Relaxed point defects in NbGe (P213)

Each is one defect in a periodic cell, named by the atoms that it adds and removes. Nearby atoms may have rearranged, and its site needn't be the most stable one. Unless it was free, the lattice is the bulk crystal's, which may come from another functional.

Os in place of one Nb atom (Ge32Nb31Os), relaxed in r2SCAN:
64
Lattice="10.2719 0 0 0 10.2719 0 0 0 10.2719" pbc="T T T"
Ge 3.061 4.638 0.489
Ge 8.184 4.652 0.512
Ge 3.007 9.773 0.47
Ge 8.265 9.779 0.489
Os 0.62 0.62 0.62
Nb 5.701 0.571 0.568
Nb 0.568 5.701 0.571
Nb 5.7 5.711 0.577
Nb 4.544 3.127 1.992
Nb 9.691 3.124 1.974
Nb 4.547 8.276 1.994
Nb 9.706 8.256 2.017
Ge 2.053 2.053 2.053
Ge 7.178 2.094 2.067
Ge 2.067 7.178 2.094
Ge 7.211 7.207 2.079
Ge 9.773 0.47 3.007
Ge 4.638 0.489 3.061
Nb 1.992 4.544 3.127
Nb 7.131 4.573 3.145
Ge 4.636 5.626 3.068
Ge 9.764 5.604 3.078
Nb 1.974 9.691 3.124
Nb 7.152 9.714 3.131
Nb 3.127 1.992 4.544
Nb 8.276 1.994 4.547
Ge 0.489 3.061 4.638
Ge 5.626 3.068 4.636
Nb 3.145 7.131 4.573
Nb 8.284 7.136 4.574
Ge 5.643 8.202 4.63
Ge 0.512 8.184 4.652
Ge 3.068 4.636 5.626
Ge 8.202 4.63 5.643
Ge 3.078 9.764 5.604
Ge 8.208 9.788 5.645
Nb 0.571 0.568 5.701
Nb 5.711 0.577 5.7
Nb 0.577 5.7 5.711
Nb 5.708 5.708 5.708
Nb 4.573 3.145 7.131
Nb 4.574 8.284 7.136
Nb 9.711 8.287 7.146
Ge 2.094 2.067 7.178
Ge 7.207 2.079 7.211
Nb 9.714 3.131 7.152
Ge 2.079 7.211 7.207
Ge 7.213 7.213 7.213
Ge 4.652 0.512 8.184
Ge 4.63 5.643 8.202
Ge 9.788 5.645 8.208
Ge 9.779 0.489 8.265
Nb 1.994 4.547 8.276
Nb 7.136 4.574 8.284
Nb 2.017 9.706 8.256
Nb 7.146 9.711 8.287
Nb 3.124 1.974 9.691
Nb 8.256 2.017 9.706
Nb 8.287 7.146 9.711
Nb 3.131 7.152 9.714
Ge 0.47 3.007 9.773
Ge 5.604 3.078 9.764
Ge 5.645 8.208 9.788
Ge 0.489 8.265 9.779

Os in place of one Ge atom (Ge31Nb32Os), relaxed in r2SCAN:
64
Lattice="10.2719 0 0 0 10.2719 0 0 0 10.2719" pbc="T T T"
Nb 0.445 0.449 0.45
Ge 3.077 4.641 0.506
Ge 8.208 4.631 0.517
Ge 8.127 9.741 0.496
Nb 5.702 0.572 0.578
Nb 0.582 5.703 0.572
Nb 5.724 5.715 0.581
Ge 3.037 9.844 0.554
Os 2.004 1.954 1.931
Nb 4.545 3.129 2.05
Nb 9.76 3.117 2.011
Nb 4.569 8.283 2.003
Nb 9.702 8.292 1.995
Ge 7.222 2.072 2.078
Ge 2.084 7.216 2.076
Ge 7.214 7.216 2.083
Ge 9.847 0.564 3.033
Ge 4.641 0.504 3.076
Nb 2.032 4.53 3.129
Nb 7.142 4.578 3.146
Ge 4.645 5.639 3.075
Ge 9.802 5.62 3.078
Nb 7.159 9.722 3.13
Nb 2.014 9.764 3.114
Nb 3.125 2.047 4.549
Nb 8.279 2.002 4.565
Ge 0.493 3.083 4.646
Nb 3.151 7.147 4.578
Nb 8.287 7.14 4.571
Ge 0.519 8.203 4.625
Ge 5.65 8.215 4.638
Ge 5.64 3.078 4.654
Ge 8.217 4.639 5.646
Ge 3.076 4.657 5.637
Ge 3.078 9.802 5.622
Ge 8.21 9.781 5.622
Nb 0.575 0.579 5.694
Nb 5.718 0.58 5.719
Nb 0.582 5.727 5.716
Nb 5.711 5.71 5.711
Nb 4.577 3.147 7.136
Nb 4.574 8.285 7.138
Nb 9.706 8.262 7.12
Ge 2.073 2.08 7.217
Ge 7.216 2.081 7.214
Nb 9.723 3.133 7.159
Ge 2.085 7.214 7.217
Ge 7.211 7.205 7.208
Ge 9.743 0.499 8.124
Ge 4.634 0.514 8.199
Ge 4.641 5.645 8.216
Ge 9.783 5.623 8.208
Nb 2.005 4.566 8.282
Nb 7.143 4.57 8.288
Nb 1.996 9.703 8.29
Nb 7.123 9.701 8.262
Nb 3.123 2.007 9.749
Nb 8.295 1.995 9.702
Nb 8.264 7.122 9.704
Nb 3.133 7.156 9.722
Ge 0.5 8.129 9.742
Ge 5.623 3.077 9.802
Ge 5.623 8.206 9.779
Ge 0.565 3.039 9.855
